Relaxed structures: Pnma CaSnO3(010) on P4mm PbTiO3(100)

1 cell of CaSnO3(010) on 2 of PbTiO3(100), with [001] along [011]; the film is strained by +4.9% and −1.9% in the plane and −0.8% along its normal. The learned potential PET-MAD placed the film on the substrate, for up to three pairs of terminations. DFT then relaxed up to 6 Å on each side of the interface, with the rest of the substrate held and the rest of the film rigid, and the same atoms of each slab alone.

The interface (10 Ca, 60 O, 10 Pb, 10 Sn and 10 Ti atoms), relaxed in r2SCAN+rVV10:
100
Lattice="3.8953 4.1329 0 -3.8953 4.1329 0 0 0 51.2" pbc="T T F"
O -1.95 2.581 6.899
O 1.945 2.581 6.899
Pb 0.01 3.959 6.911
Pb 0.01 8.092 6.911
Ti -1.944 2.214 8.747
Ti 1.952 2.214 8.747
O -0.002 2.579 8.778
O -1.954 4.572 8.76
O 1.941 4.572 8.76
O -0.002 6.712 8.778
O -1.951 2.558 10.751
O 1.944 2.558 10.751
Pb 0.008 4.118 10.775
Pb 0.008 8.251 10.775
Ti -1.948 2.231 12.685
Ti 1.948 2.231 12.685
O 0 2.542 12.685
O -1.948 4.576 12.685
O 1.948 4.576 12.685
O 0 6.676 12.685
Pb 0 0.016 14.632
O -1.948 2.542 14.632
O 1.948 2.542 14.632
Pb 0 4.149 14.632
Ti -1.948 2.231 16.58
Ti 1.948 2.231 16.58
O 0 2.542 16.58
O -1.948 4.576 16.58
O 1.948 4.576 16.58
O 0 6.676 16.58
Pb 0 0.016 18.528
O -1.948 2.542 18.528
O 1.948 2.542 18.528
Pb 0 4.149 18.528
O 1.951 4.575 20.438
O 0.001 6.679 20.423
Ti -1.947 2.216 20.477
Ti 1.968 2.242 20.48
O -0.004 2.549 20.52
O -1.959 4.592 20.518
O -2.064 2.462 22.422
O 2.028 2.605 22.416
Pb -3.84 4.152 22.391
Pb 0.043 4.17 22.375
O 0.011 2.649 24.172
O -2.072 4.542 24.228
Ti 1.993 2.179 24.369
Ti -1.837 2.264 24.397
O 2.121 4.609 24.645
O -0.018 6.477 24.591
Ca 0.205 4.255 26.143
O 1.487 2.182 26.22
O -1.704 2.85 26.221
Ca -3.71 4.226 26.186
O 0.007 6.037 27.708
O 2.367 4.423 27.794
Sn -1.946 2.335 28.178
Sn 1.973 2.368 28.18
O -2.309 4.407 28.532
O 0.019 2.758 28.599
Ca -0.149 0.499 30.105
Ca -0.244 4.545 30.106
O 1.684 5.9 30.122
O -1.338 6.728 30.121
O 0.024 2.761 31.62
O -2.302 4.408 31.671
Sn -1.93 2.346 32.063
Sn 1.966 2.347 32.063
O 2.339 4.418 32.456
O 0.011 6.065 32.506
O 1.391 2.092 34.017
O -1.658 2.925 34.018
Ca -3.711 4.189 34.019
Ca 0.272 4.271 34.018
O 0.012 6.066 35.528
O 2.34 4.418 35.581
Sn -1.929 2.345 35.973
Sn 1.966 2.346 35.973
O 0.025 2.759 36.417
O -2.302 4.406 36.368
Ca -0.148 0.503 37.929
Ca -0.238 4.555 37.929
O 1.694 5.902 37.928
O -1.355 6.733 37.927
O 0.024 2.761 39.441
O -2.302 4.408 39.491
Sn -1.93 2.35 39.875
Sn 1.96 2.363 39.881
O 2.33 4.428 40.278
O 0.006 6.093 40.377
O 1.368 2.128 41.826
O -1.623 2.904 41.809
Ca -3.725 4.186 41.895
Ca 0.262 4.328 41.925
O 2.209 4.46 43.408
O 0.018 6.25 43.458
Sn -1.824 2.384 43.747
Sn 1.92 2.258 43.762
O -2.313 4.388 43.991
O 0.067 2.812 44.299

The strained slab of Pnma CaSnO3(010) alone (10 Ca, 30 O and 10 Sn atoms), relaxed in r2SCAN+rVV10:
50
Lattice="3.8953 4.1329 0 -3.8953 4.1329 0 0 0 32" pbc="T T F"
O 1.456 2.148 6.965
O -1.753 2.885 6.966
Ca 0.154 4.035 7.193
Ca -3.514 4.323 7.175
O 2.404 4.4 8.521
O 0.015 5.937 8.516
Sn -1.935 2.302 8.89
Sn 1.994 2.336 8.898
O 0.026 2.799 9.33
O -2.347 4.394 9.303
Ca -0.155 0.48 10.881
Ca -0.239 4.548 10.862
O 1.706 5.888 10.857
O -1.345 6.718 10.857
O 0.031 2.75 12.362
O -2.295 4.397 12.413
Sn -1.922 2.335 12.804
Sn 1.973 2.336 12.804
O 2.347 4.408 13.198
O 0.019 6.054 13.248
O 1.398 2.082 14.759
O -1.651 2.915 14.759
Ca -3.703 4.179 14.76
Ca 0.279 4.261 14.759
O 2.347 4.408 16.323
O 0.019 6.056 16.269
Sn -1.921 2.335 16.715
Sn 1.973 2.336 16.714
O -2.295 4.396 17.109
O 0.032 2.749 17.159
Ca -0.14 0.492 18.67
Ca -0.231 4.544 18.67
O 1.702 5.891 18.669
O -1.348 6.723 18.669
O 0.031 2.75 20.182
O -2.295 4.397 20.233
Sn -1.923 2.34 20.616
Sn 1.967 2.353 20.623
O 2.337 4.418 21.02
O 0.013 6.083 21.118
O 1.375 2.118 22.567
O -1.616 2.894 22.551
Ca -3.717 4.175 22.636
Ca 0.269 4.318 22.666
O 2.216 4.449 24.15
O 0.025 6.239 24.199
Sn 1.927 2.248 24.503
Sn -1.817 2.373 24.488
O -2.305 4.378 24.733
O 0.074 2.802 25.04

The interface (10 Ca, 60 O, 10 Pb, 10 Sn and 10 Ti atoms), relaxed in r2SCAN+rVV10:
100
Lattice="3.8953 4.1329 0 -3.8953 4.1329 0 0 0 50.4" pbc="T T F"
O -1.95 2.581 6.53
O 1.945 2.581 6.53
Pb 0.01 3.959 6.542
Pb 0.01 8.092 6.542
Ti -1.944 2.214 8.378
Ti 1.952 2.214 8.378
O -0.002 2.579 8.41
O -1.954 4.572 8.391
O 1.941 4.572 8.391
O -0.002 6.712 8.41
O -1.951 2.558 10.382
O 1.944 2.558 10.382
Pb 0.008 4.118 10.406
Pb 0.008 8.251 10.406
Ti -1.948 2.231 12.316
Ti 1.948 2.231 12.316
O 0 2.542 12.316
O -1.948 4.576 12.316
O 1.948 4.576 12.316
O 0 6.676 12.316
Pb 0 0.016 14.263
O -1.948 2.542 14.263
O 1.948 2.542 14.263
Pb 0 4.149 14.263
Ti -1.948 2.231 16.211
Ti 1.948 2.231 16.211
O 0 2.542 16.211
O -1.948 4.576 16.211
O 1.948 4.576 16.211
O 0 6.676 16.211
Pb 0 0.016 18.159
O -1.948 2.542 18.159
O 1.948 2.542 18.159
Pb 0 4.149 18.159
Ti -1.951 2.226 20.088
Ti 1.946 2.228 20.096
O 0 2.537 20.107
O -1.945 4.587 20.099
O 1.945 4.585 20.097
O 0 6.672 20.107
O -1.949 2.527 22.045
Pb -0.007 0.06 22.105
O 1.949 2.53 22.058
Pb -0.002 4.191 22.094
O -1.928 4.59 23.802
O 1.933 4.57 23.832
Ti -1.95 2.17 23.922
Ti 1.945 2.179 23.944
O 0.012 2.499 24.17
O -0.016 6.707 24.16
O -1.947 2.652 25.838
O 1.954 2.522 26.034
Sn -0.018 2.848 26.318
Sn 0.022 6.982 26.303
O 0.132 4.821 26.527
O -0.002 0.717 26.76
Ca -1.836 5.01 28.23
Ca 1.957 5.081 28.192
O -0.683 2.952 28.262
O 0.163 6.611 28.277
O 1.815 3.264 29.674
O 0.339 0.782 29.902
Sn -0.109 2.811 30.206
Sn -0.129 7.022 30.217
O -0.484 4.929 30.532
O -2.062 2.438 30.658
O 0.451 2.621 32.154
Ca -2.237 4.719 32.155
Ca 1.568 4.8 32.156
O -0.395 7.586 32.155
O -2.065 2.461 33.667
O -0.496 4.947 33.718
Sn -0.123 2.875 34.11
Sn -0.123 7.009 34.11
O 0.25 0.804 34.503
O 1.818 3.29 34.553
O -0.698 3.129 36.064
Ca 2.078 5.084 36.065
Ca -1.904 5.165 36.066
O 0.148 6.43 36.065
O 0.251 0.803 37.628
O 1.818 3.288 37.575
Sn -0.123 2.876 38.02
Sn -0.122 7.009 38.02
O -0.496 4.948 38.415
O -2.064 2.462 38.464
Ca -2.253 4.732 39.944
O 0.456 2.624 39.969
Ca 1.56 4.796 39.959
O -0.395 7.591 39.971
O -2.071 2.402 41.496
O -0.554 4.944 41.526
Sn -0.104 2.871 41.924
Sn -0.137 7.038 41.934
O 0.309 0.808 42.304
O 1.814 3.398 42.317
Ca 1.95 5.302 43.642
Ca -1.719 5.02 43.659
O -0.637 3.06 43.862
O 0.047 6.463 43.864

The strained slab of Pnma CaSnO3(010) alone (10 Ca, 30 O and 10 Sn atoms), relaxed in r2SCAN+rVV10:
50
Lattice="3.8953 4.1329 0 -3.8953 4.1329 0 0 0 32" pbc="T T F"
O -2.021 2.393 6.976
O -0.497 4.943 7.282
Sn -0.173 2.945 7.516
Sn -0.014 6.946 7.529
O 1.824 3.077 7.801
O 0.116 0.738 7.855
Ca 2.075 4.994 9.331
O -0.732 3.077 9.445
Ca -1.927 5.162 9.375
O 0.196 6.438 9.463
O 1.808 3.219 10.872
O 0.216 0.783 10.976
Sn -0.138 2.846 11.387
Sn -0.127 6.992 11.394
O -0.477 4.931 11.774
O -2.072 2.492 11.882
O 0.446 2.614 13.332
Ca -2.242 4.712 13.333
Ca 1.563 4.793 13.333
O -0.4 7.579 13.332
O -2.07 2.454 14.845
O -0.501 4.94 14.896
Sn -0.128 2.868 15.287
Sn -0.128 7.002 15.287
O 0.245 0.796 15.681
O 1.813 3.283 15.73
O -0.703 3.122 17.242
Ca 2.073 5.076 17.242
Ca -1.909 5.158 17.243
O 0.144 6.422 17.242
O 0.246 0.796 18.805
O 1.813 3.281 18.752
Sn -0.128 2.868 19.197
Sn -0.127 7.002 19.197
O -2.069 2.455 19.642
O -0.501 4.941 19.592
O 0.451 2.616 21.146
Ca -2.258 4.725 21.122
Ca 1.555 4.789 21.137
O -0.4 7.584 21.149
O -2.076 2.395 22.673
O -0.559 4.936 22.703
Sn -0.109 2.863 23.101
Sn -0.142 7.03 23.111
O 0.304 0.8 23.481
O 1.809 3.391 23.494
Ca -1.724 5.013 24.836
Ca 1.945 5.294 24.819
O -0.642 3.053 25.039
O 0.042 6.456 25.041

The interface (10 Ca, 60 O, 10 Pb, 10 Sn and 10 Ti atoms), relaxed in r2SCAN+rVV10:
100
Lattice="3.8953 4.1329 0 -3.8953 4.1329 0 0 0 50.4" pbc="T T F"
O 0.003 2.51 6.606
O 0.003 6.643 6.606
O -1.947 4.601 6.716
O 1.948 4.601 6.716
Ti -1.95 2.236 6.795
Ti 1.945 2.236 6.795
Pb 0 0.076 8.46
Pb 0 4.209 8.46
O -1.948 2.512 8.604
O 1.948 2.512 8.604
Ti -1.954 2.227 10.59
Ti 1.941 2.227 10.59
O 0.001 2.549 10.567
O -1.949 4.594 10.57
O 1.946 4.594 10.57
O 0.001 6.682 10.567
Pb 0 0.016 12.504
O -1.948 2.542 12.504
O 1.948 2.542 12.504
Pb 0 4.149 12.504
Ti -1.948 2.231 14.451
Ti 1.948 2.231 14.451
O 0 2.542 14.451
O -1.948 4.576 14.451
O 1.948 4.576 14.451
O 0 6.676 14.451
Pb 0 0.016 16.399
O -1.948 2.542 16.399
O 1.948 2.542 16.399
Pb 0 4.149 16.399
Ti -1.948 2.231 18.347
Ti 1.948 2.231 18.347
O 0 2.542 18.347
O -1.948 4.576 18.347
O 1.948 4.576 18.347
O 0 6.676 18.347
O -1.996 2.527 20.289
O 1.982 2.563 20.287
Pb -3.885 4.138 20.275
Pb 0.024 4.151 20.274
O 0 2.533 22.119
Ti 1.95 2.211 22.239
Ti -1.902 2.265 22.247
O -1.963 4.567 22.17
O 1.93 4.602 22.303
O -0.013 6.684 22.32
Pb 0.033 0.118 24.11
Pb 0.094 4.285 24.145
O 1.747 2.391 24.179
O -1.79 2.595 24.184
O 1.573 4.419 26.033
O 0.024 6.945 25.959
Sn -1.927 2.303 26.242
Sn 1.993 2.324 26.25
O 0.02 2.016 26.635
O -1.605 4.42 26.552
O 2.239 2.87 28.206
Ca 0.195 4.194 28.182
Ca -3.646 4.26 28.161
O 1.409 6.242 28.2
O 0.01 1.915 29.687
O -1.56 4.4 29.743
Sn -1.928 2.336 30.143
Sn 1.963 2.321 30.146
O 1.595 4.386 30.523
O 0.024 6.859 30.6
Ca -0.236 0.397 32.09
O -1.352 2.575 32.089
Ca -0.145 4.61 32.09
O -2.199 5.876 32.09
O 0.027 6.869 33.602
O 1.596 4.382 33.653
Sn -1.927 2.321 34.045
Sn 1.968 2.321 34.045
O -1.553 4.393 34.438
O 0.014 1.906 34.488
O 2.24 2.9 35.999
Ca -3.621 4.246 35.999
Ca 0.187 4.164 36.001
O 1.394 6.2 35.999
O 0.014 1.908 37.51
O -1.553 4.393 37.563
Sn -1.927 2.321 37.955
Sn 1.969 2.32 37.955
O 1.596 4.381 38.349
O 0.028 6.867 38.399
Ca -0.244 0.4 39.894
O -1.348 2.573 39.904
Ca -0.161 4.597 39.879
O -2.198 5.871 39.906
O 0.02 6.927 41.43
O 1.538 4.386 41.46
Sn -1.908 2.326 41.858
Sn 1.955 2.292 41.869
O -1.495 4.389 42.239
O 0.01 1.798 42.251
Ca -3.749 4.028 43.576
Ca 0.372 4.309 43.594
O 2.138 2.866 43.799
O 1.455 6.269 43.796
